Relaxed point defects in Ge2Li4CdTeSe6 (Cc)

Each is one defect in a periodic cell, named by the atoms that it adds and removes. Nearby atoms may have rearranged, and its site needn't be the most stable one. Unless it was free, the lattice is the bulk crystal's, which may come from another functional.

Se in place of one Li atom (Cd4Ge8Li15Se25Te4, charge -2, atomic moments summing to 0.6 μB), loosely relaxed in r2SCAN+rVV10:
56
Lattice="-9.1688 -3.5419 -0.0214 0.7462 0 -10.7189 9.1688 -10.6257 0.0214" pbc="T T T"
Se -5.156 -4.44 -10.635
Se 3.9 -8.082 -10.469
Ge -4.436 -2.272 -10.166
Ge 4.656 -5.895 -10.055
Se 8.013 -9.4 -9.908
Se -1.182 -5.704 -9.764
Cd -0.832 -8.224 -9.294
Cd -0.698 -1.359 -9.227
Te 2.636 -11.677 -9.047
Te 2.811 -4.494 -8.875
Se -2.817 -9.689 -8.438
Se -2.952 -2.322 -8.356
Li 3.247 -9.015 -8.253
Li -5.491 -5.379 -8.344
Li 7.019 -8.428 -7.736
Se -3.035 -5.944 -7.548
Se 1.044 -8.182 -7.32
Se 1.164 -1.099 -7.332
Li 1.848 -12.983 -6.641
Se 5.026 -9.55 -6.589
Li 1.764 -5.826 -6.634
Li -3.289 -8.317 -6.418
Se -0.31 -4.362 -6.2
Li 5.667 -11.938 -6.103
Se -0.197 -11.599 -6.082
Se -4.901 -6.338 -6.061
Ge 0.294 -9.37 -5.44
Ge 0.4 -2.281 -5.42
Se 3.853 -6.035 -5.182
Se -5.43 -2.484 -5.03
Ge 4.297 -8.271 -4.768
Se -1.627 -8.396 -4.507
Se -1.555 -1.264 -4.514
Ge -4.986 -4.687 -4.388
Cd -1.099 -5.78 -4.147
Cd 8.062 -9.355 -3.932
Te 2.211 -9.469 -3.655
Te 2.054 -2.293 -3.342
Li 2.961 -5.012 -3.017
Li 2.953 -12.059 -2.901
Se 5.834 -8.405 -2.942
Se -3.22 -4.837 -2.837
Li -2.641 -9.571 -2.396
Li -2.532 -2.438 -2.376
Se 0.737 -5.882 -2.254
Se 0.733 -12.846 -2.016
Li 1.295 -8.114 -1.398
Se 4.763 -11.69 -1.255
Se -4.477 -8.257 -1.225
Li -8.014 -4.477 -1.161
Se -0.664 -9.571 -0.718
Li 5.157 -9.29 -0.657
Se -0.64 -2.562 -0.692
Li -3.913 -5.871 -0.565
Ge -0.063 -11.753 -0.085
Ge 0.08 -4.813 -0.114

Se in place of one Cd atom (Cd3Ge8Li16Se25Te4, charge +1, atomic moments summing to 0.7 μB), relaxed in r2SCAN+rVV10:
56
Lattice="-9.1688 -3.5419 -0.0214 0.7462 0 -10.7189 9.1688 -10.6257 0.0214" pbc="T T T"
Se 4.03 -8.122 -10.374
Se -5.145 -4.58 -10.397
Ge -4.574 -2.344 -10.191
Ge 4.678 -5.907 -10.075
Se 7.934 -9.117 -9.819
Se -1.24 -5.794 -9.823
Se -1.023 -1.214 -9.68
Cd -0.741 -8.367 -9.31
Te 2.631 -11.695 -8.993
Te 2.619 -4.642 -8.983
Se -2.836 -2.211 -8.433
Se -2.959 -9.295 -8.295
Li 3.282 -9.017 -8.192
Li -6.009 -5.487 -8.224
Li -2.123 -4.65 -7.686
Li 6.922 -8.068 -7.601
Se 1.05 -8.257 -7.324
Se 0.926 -1.171 -7.296
Li 1.75 -13.05 -6.661
Se 5.091 -9.458 -6.57
Li 1.78 -5.969 -6.626
Se -4.116 -5.875 -6.647
Se -0.224 -11.622 -6.058
Li -3.588 -8.278 -6.072
Li 5.723 -11.807 -5.988
Se -0.218 -4.555 -6.012
Ge 0.311 -9.417 -5.419
Ge 0.299 -2.348 -5.368
Se -5.423 -2.507 -5.192
Se 3.697 -6.055 -5.056
Ge -4.859 -4.731 -4.771
Ge 4.313 -8.275 -4.721
Se -1.603 -8.435 -4.474
Se -1.564 -1.326 -4.36
Cd 8.066 -9.36 -3.911
Cd -1.145 -5.883 -3.933
Te 2.247 -9.523 -3.656
Te 2.261 -2.431 -3.637
Li 2.899 -12.189 -2.999
Se 5.838 -8.434 -2.907
Li 2.899 -5.13 -2.883
Se -3.357 -4.902 -2.942
Li -2.626 -9.613 -2.386
Li -2.692 -2.558 -2.424
Se 0.676 -5.933 -1.954
Se 0.713 -12.993 -1.949
Se 4.67 -11.787 -1.259
Li 1.462 -8.221 -1.309
Li -7.794 -4.672 -1.29
Se -4.477 -8.281 -1.23
Se -0.589 -9.579 -0.766
Se -0.656 -2.665 -0.784
Li 5.167 -9.368 -0.685
Li -3.99 -5.88 -0.702
Ge -0.009 -11.754 -0.094
Ge -0.048 -4.851 -0.007

Se in place of one Ge atom (Cd4Ge7Li16Se25Te4, charge +2), loosely relaxed in r2SCAN+rVV10:
56
Lattice="-9.1688 -3.5419 -0.0214 0.7462 0 -10.7189 9.1688 -10.6257 0.0214" pbc="T T T"
Se 0.668 -4.645 -10.689
Se 3.951 -8.253 -10.497
Ge 4.635 -6.077 -10.441
Se -5.137 -4.593 -10.409
Ge -4.5 -2.359 -10.158
Se -1.35 -5.64 -9.918
Se 7.891 -9.257 -9.743
Cd -0.8 -8.202 -9.305
Cd -0.79 -1.176 -9.237
Te 2.618 -11.733 -9.02
Te 3.551 -4.561 -8.654
Se -3.191 -9.147 -8.361
Se -2.991 -2.21 -8.322
Li 3.158 -9.058 -8.239
Li -5.596 -5.133 -8.071
Li 6.841 -8.15 -7.607
Li -2.162 -4.474 -7.627
Se 1.164 -1.304 -7.425
Se 0.964 -8.184 -7.335
Li 1.722 -13.095 -6.701
Li 1.932 -5.963 -6.684
Se 4.972 -9.447 -6.595
Se -3.927 -5.923 -6.452
Li 5.554 -11.83 -6.065
Se -0.264 -11.59 -6.125
Se -0.098 -4.572 -6.127
Li -3.544 -8.346 -5.781
Ge 0.368 -2.354 -5.476
Ge 0.319 -9.418 -5.428
Se -5.513 -2.525 -5.116
Se 3.673 -6.102 -4.977
Ge 4.278 -8.33 -4.684
Ge -4.85 -4.707 -4.682
Se -1.543 -1.339 -4.577
Se -1.515 -8.432 -4.34
Cd -1.218 -5.812 -4.119
Cd 8.081 -9.396 -3.985
Te 2.198 -9.557 -3.638
Te 2.23 -2.409 -3.641
Li 2.828 -12.249 -2.896
Se 5.84 -8.563 -2.924
Li 2.816 -5.045 -2.921
Se -3.309 -4.856 -2.888
Li -2.684 -2.474 -2.533
Li -2.552 -9.796 -2.436
Se 0.597 -13.003 -1.919
Se 0.545 -5.828 -1.922
Se -4.382 -8.374 -1.433
Se 4.679 -11.83 -1.27
Li 1.234 -8.244 -1.334
Li -7.77 -4.648 -1.289
Li -4.126 -5.942 -0.812
Se -0.717 -2.511 -0.758
Li 5.224 -9.485 -0.677
Se -0.744 -9.632 -0.636
Ge -0.103 -11.822 -0.005

Se in place of one Ge atom (Cd4Ge7Li16Se25Te4, charge +1, atomic moments summing to 0.6 μB), loosely relaxed in r2SCAN+rVV10:
56
Lattice="-9.1688 -3.5419 -0.0214 0.7462 0 -10.7189 9.1688 -10.6257 0.0214" pbc="T T T"
Se -5.11 -4.566 -10.462
Se 4.004 -8.052 -10.332
Ge -4.497 -2.341 -10.13
Ge 4.739 -5.868 -10.016
Se -1.25 -5.852 -9.905
Se 7.941 -9.264 -9.84
Cd -0.623 -8.456 -9.324
Cd -0.805 -1.182 -9.276
Te 2.611 -11.745 -9.013
Te 2.888 -4.492 -8.756
Se -2.859 -9.259 -8.265
Li -5.889 -5.306 -8.252
Se -2.975 -2.244 -8.308
Li 3.282 -9.1 -8.193
Li -2.283 -4.592 -7.758
Li 6.952 -8.111 -7.691
Se 1.089 -8.243 -7.304
Se 1.021 -1.14 -7.332
Li 1.766 -13.022 -6.636
Se 5.1 -9.433 -6.555
Se -4.145 -5.941 -6.607
Li 1.792 -5.949 -6.617
Se -0.253 -4.534 -6.156
Se -0.234 -11.617 -6.07
Li 5.578 -11.849 -6.046
Li -3.593 -8.337 -6.025
Ge 0.28 -2.343 -5.453
Ge 0.313 -9.425 -5.419
Se -5.501 -2.508 -5.072
Se 3.671 -6.053 -5.006
Ge -4.913 -4.737 -4.764
Ge 4.309 -8.276 -4.704
Se -1.591 -8.437 -4.455
Se -1.598 -1.332 -4.475
Cd -1.195 -5.858 -4.104
Cd 8.044 -9.38 -3.93
Te 2.203 -2.467 -3.675
Te 2.234 -9.512 -3.636
Se -3.349 -4.907 -2.986
Li 2.889 -12.193 -2.866
Se 5.832 -8.44 -2.893
Li 2.924 -5.091 -2.845
Li -2.739 -2.532 -2.487
Li -2.615 -9.631 -2.364
Se 0.628 -5.92 -2.065
Se 0.688 -13.061 -1.972
Li 1.427 -8.201 -1.276
Li -7.768 -4.725 -1.322
Se 4.713 -11.768 -1.213
Se -4.442 -8.282 -1.206
Se -0.572 -9.662 -0.783
Li -4.026 -5.864 -0.788
Se -0.728 -2.552 -0.761
Li 5.145 -9.356 -0.654
Ge -0.04 -11.856 -0.089
Se -0.062 -4.747 -0.056

Te in place of one Li atom (Cd4Ge8Li15Se24Te5, charge +1), loosely relaxed in r2SCAN+rVV10:
56
Lattice="-9.1688 -3.5419 -0.0214 0.7462 0 -10.7189 9.1688 -10.6257 0.0214" pbc="T T T"
Se -5.162 -4.643 -10.597
Se 4.056 -8.172 -10.381
Ge -4.492 -2.435 -10.31
Ge 4.679 -5.952 -10.048
Se 7.938 -9.343 -9.86
Se -1.243 -5.739 -9.815
Cd -0.779 -8.304 -9.317
Cd -0.882 -1.321 -9.331
Te 2.647 -11.783 -9.118
Te 2.626 -4.664 -9
Li -5.933 -5.497 -8.379
Se -3.166 -2.129 -8.399
Se -2.945 -9.351 -8.27
Li 3.243 -9.202 -8.282
Li 7.14 -8.092 -7.814
Li -2.315 -4.437 -7.801
Se 1.103 -8.237 -7.379
Se 0.984 -1.213 -7.396
Li 1.734 -13.078 -6.868
Se -4.106 -5.902 -6.705
Li 1.709 -5.916 -6.68
Se 5.149 -9.273 -6.551
Se -0.16 -11.602 -6.1
Li -3.576 -8.278 -6.095
Se -0.355 -4.531 -6.112
Ge 0.345 -9.374 -5.485
Ge 0.391 -2.406 -5.481
Te 5.547 -11.581 -5.204
Se 3.621 -5.926 -5.054
Se -5.809 -2.742 -5.012
Ge -4.872 -4.903 -4.778
Ge 4.272 -8.104 -4.649
Se -1.57 -8.423 -4.521
Se -1.225 -1.227 -4.092
Cd -1.068 -5.876 -3.951
Cd -1.072 -12.604 -3.874
Te 2.254 -9.487 -3.684
Te 2.251 -2.577 -3.665
Se -3.327 -4.946 -2.994
Li 2.853 -12.134 -2.883
Se 5.822 -8.282 -2.872
Li 2.889 -5.193 -2.793
Li -2.567 -9.495 -2.345
Li -2.576 -2.665 -2.25
Se 0.693 -12.95 -1.97
Se 0.67 -5.963 -1.936
Se 4.743 -11.851 -1.384
Li -7.843 -4.68 -1.413
Li 1.414 -8.249 -1.256
Se -4.478 -8.307 -1.196
Se -0.619 -9.613 -0.71
Li 5.188 -9.467 -0.711
Li -3.954 -5.915 -0.718
Se -0.605 -2.588 -0.686
Ge -0.09 -11.815 -0.066
Ge -0.061 -4.779 -0.034

Te in place of one Li atom (Cd4Ge8Li15Se24Te5, charge +3), loosely relaxed in r2SCAN+rVV10:
56
Lattice="-9.1688 -3.5419 -0.0214 0.7462 0 -10.7189 9.1688 -10.6257 0.0214" pbc="T T T"
Se 3.987 -8.097 -10.465
Se -1.032 -5.996 -10.129
Ge 4.692 -5.917 -10.144
Se -4.773 -4.539 -10.056
Ge -4.538 -2.176 -9.998
Se 7.929 -9.194 -9.857
Cd -0.626 -8.653 -9.37
Cd -0.657 -1.06 -9.367
Te 2.643 -4.651 -9.038
Te 2.553 -11.707 -8.934
Se -2.955 -9.197 -8.365
Li 3.277 -8.995 -8.262
Li -6.099 -5.604 -8.19
Te -2.541 -4.628 -8.066
Se -2.936 -1.957 -8.123
Li 6.928 -8.025 -7.717
Se 1.031 -8.291 -7.358
Se 0.989 -1.091 -7.281
Li 1.697 -5.993 -6.767
Se 5.122 -9.471 -6.69
Li 1.682 -12.982 -6.58
Se -4.283 -5.955 -6.447
Se -0.431 -4.527 -6.165
Se -0.303 -11.603 -6.056
Li -3.507 -8.471 -6.046
Li 5.497 -11.733 -5.743
Ge 0.319 -9.428 -5.429
Ge 0.189 -2.263 -5.436
Se 3.647 -6.105 -5.206
Se -5.626 -2.441 -4.986
Ge 4.325 -8.313 -4.836
Ge -5.013 -4.611 -4.59
Se -1.592 -8.439 -4.453
Se -1.607 -1.289 -4.352
Cd -1.267 -5.911 -3.928
Cd 8.146 -9.329 -3.842
Te 2.209 -2.656 -3.775
Te 2.261 -9.492 -3.696
Se 5.82 -8.469 -2.99
Li 3.03 -5.368 -2.949
Se -3.394 -4.781 -2.9
Li 2.876 -12.072 -2.759
Li -2.611 -9.677 -2.394
Li -2.562 -2.483 -2.272
Se 0.695 -5.794 -2.121
Se 0.8 -13.169 -1.893
Li 1.386 -8.122 -1.401
Se -4.463 -8.285 -1.298
Li -7.534 -4.869 -1.252
Se 4.748 -11.776 -1.108
Se -0.528 -9.709 -0.877
Li -3.939 -5.943 -0.792
Li 5.163 -9.311 -0.726
Se -0.556 -2.479 -0.678
Ge 0.072 -4.678 -0.159
Ge -0.016 -11.875 -0.114

Te in place of one Li atom (Cd4Ge8Li15Se24Te5, charge -1), loosely relaxed in r2SCAN+rVV10:
56
Lattice="-9.1688 -3.5419 -0.0214 0.7462 0 -10.7189 9.1688 -10.6257 0.0214" pbc="T T T"
Se -5.088 -4.561 -10.491
Se 4.113 -8.16 -10.405
Ge -4.424 -2.333 -10.193
Ge 4.697 -5.925 -10.083
Se 7.985 -9.36 -9.848
Se -1.242 -5.647 -9.765
Cd -0.723 -8.222 -9.322
Cd -0.69 -1.325 -9.331
Te 2.629 -11.756 -9.082
Te 2.633 -4.661 -9.026
Se -2.983 -2.032 -8.358
Se -2.892 -9.331 -8.337
Li -5.851 -5.53 -8.321
Li 3.321 -9.148 -8.232
Li 7.17 -8.107 -7.763
Li -2.256 -4.337 -7.658
Se 1.121 -8.229 -7.364
Se 1.139 -1.222 -7.377
Li 1.916 -13.036 -6.71
Se 5.191 -9.305 -6.585
Li 1.826 -5.933 -6.618
Se -4.084 -5.781 -6.584
Li -3.502 -8.18 -6.212
Se -0.099 -11.613 -6.052
Se -0.222 -4.564 -6.134
Ge 0.367 -9.386 -5.454
Te 4.161 -11.788 -5.432
Ge 0.391 -2.37 -5.428
Se 3.814 -5.871 -5.09
Ge 4.415 -8.099 -4.76
Se -1.587 -1.356 -4.69
Se -1.589 -8.42 -4.568
Ge -4.957 -5.086 -4.545
Se -6.338 -3.203 -4.475
Cd 8.08 -9.485 -3.969
Cd -1.076 -5.87 -4.025
Te 2.199 -9.085 -3.622
Te 2.215 -2.95 -3.568
Li 2.86 -11.726 -2.918
Se 5.932 -8.328 -2.944
Se -3.258 -4.912 -2.916
Li 2.89 -5.578 -2.808
Li -2.58 -2.461 -2.556
Li -2.563 -9.522 -2.406
Se 0.732 -12.895 -2.02
Se 0.587 -6.037 -1.885
Li -7.651 -4.641 -1.504
Se 4.74 -11.809 -1.334
Se -4.51 -8.29 -1.263
Li 1.354 -8.243 -1.083
Se -0.571 -2.513 -0.814
Se -0.656 -9.61 -0.71
Li 5.275 -9.431 -0.749
Li -3.93 -5.884 -0.697
Ge -0.064 -11.827 -0.092
Ge -0.084 -4.696 -0.078

Te in place of one Li atom (Cd4Ge8Li15Se24Te5, charge -3), relaxed in r2SCAN+rVV10:
56
Lattice="-9.1688 -3.5419 -0.0214 0.7462 0 -10.7189 9.1688 -10.6257 0.0214" pbc="T T T"
Se -5.098 -4.423 -10.531
Se 3.796 -8.018 -10.433
Se -1.055 -5.892 -10.072
Ge -4.428 -2.225 -10.141
Se 8.021 -9.451 -9.948
Ge 4.632 -5.861 -9.946
Cd -0.779 -8.344 -9.288
Cd -0.575 -1.434 -9.255
Te 2.608 -11.664 -9.05
Te 2.978 -4.382 -8.613
Se -2.767 -9.789 -8.422
Se -2.939 -2.088 -8.34
Li 3.239 -9.029 -8.231
Li -5.706 -5.221 -8.205
Te -2.74 -5.851 -7.843
Li 7.045 -8.54 -7.731
Se 1.035 -8.212 -7.295
Se 1.122 -1.039 -7.27
Li 1.876 -12.964 -6.602
Li 1.577 -5.798 -6.613
Se 4.997 -9.544 -6.545
Li -3.471 -8.413 -6.466
Se -0.706 -4.448 -6.386
Se -0.198 -11.649 -6.058
Li 5.717 -11.899 -6.001
Se -4.781 -6.21 -6.028
Ge 0.236 -9.406 -5.432
Ge 0.441 -2.449 -5.396
Se 3.758 -6.042 -5.191
Se -5.398 -2.418 -5.018
Ge 4.251 -8.254 -4.736
Se -1.748 -8.483 -4.577
Se -1.518 -1.312 -4.468
Ge -4.93 -4.61 -4.323
Cd -1.2 -5.872 -4.247
Cd 8.043 -9.422 -3.905
Te 2.165 -9.486 -3.646
Te -7.025 -5.687 -3.254
Li 2.945 -4.896 -3.048
Li 2.938 -12.058 -2.9
Se 5.811 -8.409 -2.925
Se -3.145 -4.756 -2.799
Se 0.738 -5.888 -2.559
Li -2.688 -9.574 -2.374
Li -2.438 -2.383 -2.321
Se 0.745 -12.894 -2.001
Li 1.264 -8.018 -1.471
Se 4.754 -11.676 -1.258
Se -4.533 -8.29 -1.179
Li -7.98 -4.474 -1.041
Se -0.652 -9.589 -0.775
Li -3.94 -5.891 -0.662
Se -0.538 -2.635 -0.685
Li 5.085 -9.258 -0.621
Ge 0.389 -4.907 -0.214
Ge -0.08 -11.766 -0.11

Te in place of one Li atom (Cd4Ge8Li15Se24Te5, charge -2, atomic moments summing to 0.6 μB), loosely relaxed in r2SCAN+rVV10:
56
Lattice="-9.1688 -3.5419 -0.0214 0.7462 0 -10.7189 9.1688 -10.6257 0.0214" pbc="T T T"
Se 3.863 -8.081 -10.456
Se -5.112 -4.447 -10.539
Se -1.06 -5.894 -10.061
Ge -4.439 -2.246 -10.139
Ge 4.658 -5.913 -10.03
Se 8.004 -9.395 -9.95
Cd -0.793 -8.378 -9.262
Cd -0.654 -1.331 -9.235
Te 2.61 -11.684 -9.037
Te 2.85 -4.465 -8.835
Se -2.839 -9.739 -8.391
Se -2.954 -2.132 -8.334
Li 3.248 -9.045 -8.248
Li -5.749 -5.286 -8.248
Te -2.768 -5.864 -7.792
Li 7.013 -8.495 -7.743
Se 1.046 -8.216 -7.314
Se 1.115 -1.061 -7.284
Li 1.623 -5.819 -6.662
Li 1.839 -12.97 -6.606
Se 5.001 -9.551 -6.567
Li -3.401 -8.416 -6.341
Se -0.549 -4.423 -6.267
Se -0.223 -11.62 -6.064
Se -4.809 -6.261 -6.089
Li 5.697 -11.901 -6.016
Ge 0.27 -9.393 -5.432
Ge 0.427 -2.386 -5.384
Se 3.749 -6.032 -5.2
Se -5.412 -2.45 -5.043
Ge 4.26 -8.254 -4.767
Se -1.657 -8.414 -4.503
Se -1.531 -1.299 -4.469
Ge -4.956 -4.645 -4.385
Cd -1.097 -5.812 -4.11
Cd 8.037 -9.396 -3.915
Te 2.188 -9.47 -3.645
Te -7.029 -5.734 -3.284
Li 3.021 -4.892 -3.037
Li 2.94 -12.063 -2.912
Se 5.805 -8.396 -2.95
Se -3.194 -4.798 -2.828
Li -2.628 -9.597 -2.384
Li -2.513 -2.409 -2.359
Se 0.825 -5.829 -2.319
Se 0.741 -12.885 -2.019
Li 1.287 -8.07 -1.415
Se 4.744 -11.702 -1.258
Se -4.451 -8.299 -1.2
Li -7.964 -4.467 -1.083
Se -0.643 -9.586 -0.748
Li 5.119 -9.294 -0.668
Li -3.96 -5.883 -0.657
Se -0.608 -2.555 -0.686
Ge 0.219 -4.776 -0.166
Ge -0.056 -11.767 -0.112

Te in place of one Cd atom (Cd3Ge8Li16Se24Te5, charge +2), loosely relaxed in r2SCAN+rVV10:
56
Lattice="-9.1688 -3.5419 -0.0214 0.7462 0 -10.7189 9.1688 -10.6257 0.0214" pbc="T T T"
Se 4.034 -8.112 -10.381
Se -5.189 -4.615 -10.429
Ge 4.688 -5.893 -10.103
Se 7.996 -9.098 -9.896
Se -1.243 -5.75 -9.909
Ge -4.587 -2.469 -9.889
Te -1.151 -1.239 -9.555
Cd -0.728 -8.315 -9.325
Te 2.64 -11.631 -8.957
Te 2.603 -4.71 -8.977
Se -2.943 -9.262 -8.331
Li -6.128 -5.578 -8.332
Li 3.313 -8.904 -8.164
Se -3.02 -2.449 -8.044
Li -2.143 -4.835 -7.706
Li 6.928 -8.026 -7.634
Se 0.739 -1.216 -7.47
Se 1.051 -8.236 -7.328
Li 1.693 -13.082 -6.723
Se -4.247 -5.836 -6.71
Se 5.125 -9.432 -6.596
Li 1.788 -5.971 -6.578
Se -0.224 -11.619 -6.094
Li -3.57 -8.222 -6.116
Se -0.281 -4.617 -6.03
Li 5.538 -11.76 -5.857
Ge 0.329 -9.425 -5.438
Ge 0.159 -2.394 -5.439
Se 3.751 -6.018 -5.071
Se -5.591 -2.491 -5.1
Ge 4.356 -8.238 -4.752
Ge -4.934 -4.708 -4.809
Se -1.603 -8.476 -4.492
Se -1.609 -1.286 -4.375
Cd 8.14 -9.319 -3.912
Cd -1.203 -5.933 -3.916
Te 2.179 -2.462 -3.758
Te 2.29 -9.482 -3.675
Se -3.428 -4.901 -2.988
Li 3.15 -12.062 -2.85
Se 5.869 -8.475 -2.924
Li 2.883 -5.14 -2.919
Li -2.638 -9.631 -2.394
Li -2.514 -2.656 -2.419
Se 0.867 -12.877 -2.005
Se 0.669 -5.935 -1.998
Li -7.714 -4.594 -1.444
Se -4.497 -8.274 -1.269
Li 1.472 -8.205 -1.326
Se 5.076 -11.88 -0.781
Se -0.585 -9.564 -0.77
Se -0.48 -2.621 -0.82
Li 5.163 -9.276 -0.7
Li -4.011 -5.888 -0.741
Ge 0.088 -11.713 -0.134
Ge -0.01 -4.852 -0.045

Te in place of one Cd atom (Cd3Ge8Li16Se24Te5, charge +1, atomic moments summing to 0.6 μB), relaxed in r2SCAN+rVV10:
56
Lattice="-9.1688 -3.5419 -0.0214 0.7462 0 -10.7189 9.1688 -10.6257 0.0214" pbc="T T T"
Se -5.156 -4.601 -10.358
Se 4.061 -8.127 -10.308
Ge 4.697 -5.899 -10.054
Ge -4.602 -2.367 -10.133
Se -1.218 -5.75 -9.851
Se 7.86 -8.92 -9.845
Te -1.003 -1.079 -9.827
Cd -0.716 -8.312 -9.336
Te 2.603 -11.705 -8.958
Te 2.616 -4.651 -9.003
Se -2.869 -2.199 -8.387
Se -2.925 -9.233 -8.294
Li -6.063 -5.491 -8.194
Li 3.288 -9.036 -8.149
Li -2.128 -4.644 -7.688
Li 6.923 -7.995 -7.554
Se 1.055 -8.257 -7.323
Se 0.849 -1.195 -7.297
Se -4.131 -5.878 -6.664
Li 1.742 -13.11 -6.641
Se 5.128 -9.442 -6.56
Li 1.759 -5.956 -6.636
Li -3.592 -8.266 -6.071
Li 5.696 -11.804 -5.963
Se -0.205 -11.635 -6.049
Se -0.246 -4.567 -5.983
Ge 0.314 -9.421 -5.424
Ge 0.27 -2.356 -5.345
Se -5.435 -2.523 -5.172
Se 3.688 -6.047 -5.075
Ge -4.869 -4.754 -4.777
Ge 4.322 -8.258 -4.726
Se -1.608 -8.457 -4.482
Se -1.591 -1.321 -4.336
Cd 8.049 -9.36 -3.913
Cd -1.133 -5.911 -3.904
Te 2.268 -9.544 -3.677
Te 2.257 -2.443 -3.637
Li 2.861 -12.217 -2.99
Se 5.838 -8.4 -2.901
Li 2.891 -5.142 -2.893
Se -3.371 -4.948 -2.945
Li -2.587 -9.591 -2.355
Li -2.706 -2.612 -2.436
Se 0.712 -6.048 -1.965
Se 0.671 -13.005 -1.912
Li 1.577 -8.268 -1.304
Li -7.736 -4.68 -1.31
Se 4.655 -11.83 -1.227
Se -4.482 -8.297 -1.232
Se -0.546 -2.748 -0.974
Se -0.523 -9.513 -0.782
Li 5.116 -9.369 -0.733
Li -4.003 -5.898 -0.69
Ge -0.012 -11.692 -0.089
Ge -0.006 -4.878 -0.07

Te in place of one Ge atom (Cd4Ge7Li16Se24Te5, charge +2), loosely relaxed in r2SCAN+rVV10:
56
Lattice="-9.1688 -3.5419 -0.0214 0.7462 0 -10.7189 9.1688 -10.6257 0.0214" pbc="T T T"
Se 4.065 -8.068 -10.485
Se -5.098 -4.551 -10.394
Ge 4.657 -5.849 -10.107
Se -1.222 -5.766 -9.983
Ge -4.443 -2.353 -9.968
Se 7.955 -9.286 -9.795
Cd -0.799 -8.347 -9.466
Cd -0.769 -1.203 -9.144
Te 2.63 -11.708 -8.977
Te 2.574 -4.67 -9.037
Se -3.022 -9.087 -8.297
Li 3.22 -9.022 -8.338
Li -5.902 -5.634 -8.314
Se -2.958 -2.308 -8.114
Li 6.907 -7.913 -7.898
Li -2.23 -4.704 -7.867
Se 0.974 -8.278 -7.437
Se 1.167 -1.104 -7.219
Se 5.144 -9.298 -6.786
Se -4.02 -6.249 -6.667
Li 1.737 -6.017 -6.736
Li 1.657 -12.861 -6.642
Se -0.432 -11.654 -6.166
Se -0.238 -4.533 -6.19
Li 5.555 -11.606 -6.034
Li -3.564 -8.621 -5.837
Ge 0.247 -9.504 -5.591
Ge 0.261 -2.357 -5.451
Se 3.502 -6.185 -5.003
Te -4.896 -4.659 -4.964
Ge 4.378 -8.325 -4.854
Se 3.277 -12.08 -4.828
Se -1.618 -1.365 -4.466
Se -1.455 -8.442 -4.368
Cd -1.036 -5.847 -4.074
Te 2.355 -9.897 -3.933
Cd 8.067 -9.416 -3.938
Te 2.198 -2.543 -3.622
Se 5.812 -8.5 -2.989
Se -3.288 -4.882 -3.003
Li 3.03 -5.241 -2.794
Li 3.007 -12.654 -2.427
Li -2.606 -9.715 -2.358
Li -2.539 -2.479 -2.293
Se 0.708 -5.746 -2.05
Se 0.644 -13.055 -1.948
Se -4.377 -8.255 -1.234
Li -7.783 -4.672 -1.204
Se 4.803 -11.814 -1.058
Li 1.257 -8.036 -1.109
Se -0.589 -9.693 -0.79
Li 5.226 -9.379 -0.68
Li -4.028 -5.843 -0.739
Se -0.629 -2.459 -0.616
Ge -0.076 -4.676 -0.094
Ge -0.039 -11.861 -0.04

Te in place of one Ge atom (Cd4Ge7Li16Se24Te5, charge +1, atomic moments summing to 0.6 μB), loosely relaxed in r2SCAN+rVV10:
56
Lattice="-9.1688 -3.5419 -0.0214 0.7462 0 -10.7189 9.1688 -10.6257 0.0214" pbc="T T T"
Se -5.12 -4.432 -10.608
Se 4.046 -8.107 -10.477
Ge 4.652 -5.891 -10.127
Ge -4.446 -2.251 -10.034
Se -1.249 -5.779 -9.913
Se 7.993 -9.325 -9.823
Cd -0.782 -8.336 -9.332
Cd -0.701 -1.218 -9.126
Te 2.618 -11.705 -8.967
Te 2.584 -4.668 -9.049
Li -5.829 -5.584 -8.453
Se -3.018 -9.24 -8.319
Li 3.237 -9.02 -8.302
Se -2.955 -2.234 -8.191
Li 6.929 -8.041 -7.835
Li -2.094 -4.563 -7.841
Se 1.025 -8.258 -7.362
Se 1.209 -1.134 -7.204
Se -3.88 -6.066 -6.855
Se 5.101 -9.334 -6.697
Li 1.765 -5.979 -6.692
Li 1.735 -12.901 -6.565
Se -0.357 -11.633 -6.147
Se -0.204 -4.503 -6.117
Li 5.475 -11.687 -6.045
Li -3.619 -8.475 -5.966
Ge 0.313 -9.486 -5.495
Ge 0.287 -2.325 -5.371
Te -4.973 -4.606 -5.056
Se 3.544 -6.14 -4.986
Ge 4.312 -8.329 -4.77
Se 3.44 -12.472 -4.736
Se -1.65 -1.301 -4.533
Se -1.521 -8.44 -4.432
Cd -1.09 -5.852 -4.044
Cd 8.063 -9.383 -3.937
Te 2.347 -9.885 -3.811
Te 2.007 -2.459 -3.415
Se -3.343 -4.778 -3.072
Se 5.832 -8.443 -2.955
Li 2.874 -5.101 -2.837
Li -2.61 -9.641 -2.374
Li -2.581 -2.39 -2.372
Li -5.933 -2.761 -2.312
Se 0.728 -12.871 -2.006
Se 0.646 -5.907 -2.006
Se -4.456 -8.26 -1.264
Li 1.386 -8.256 -1.338
Se 4.701 -11.733 -1.167
Li -8.03 -4.531 -1.144
Li -3.99 -5.852 -0.777
Se -0.632 -9.628 -0.718
Li 5.249 -9.348 -0.687
Se -0.716 -2.54 -0.618
Ge -0.037 -11.806 -0.057
Ge -0.089 -4.755 -0.091
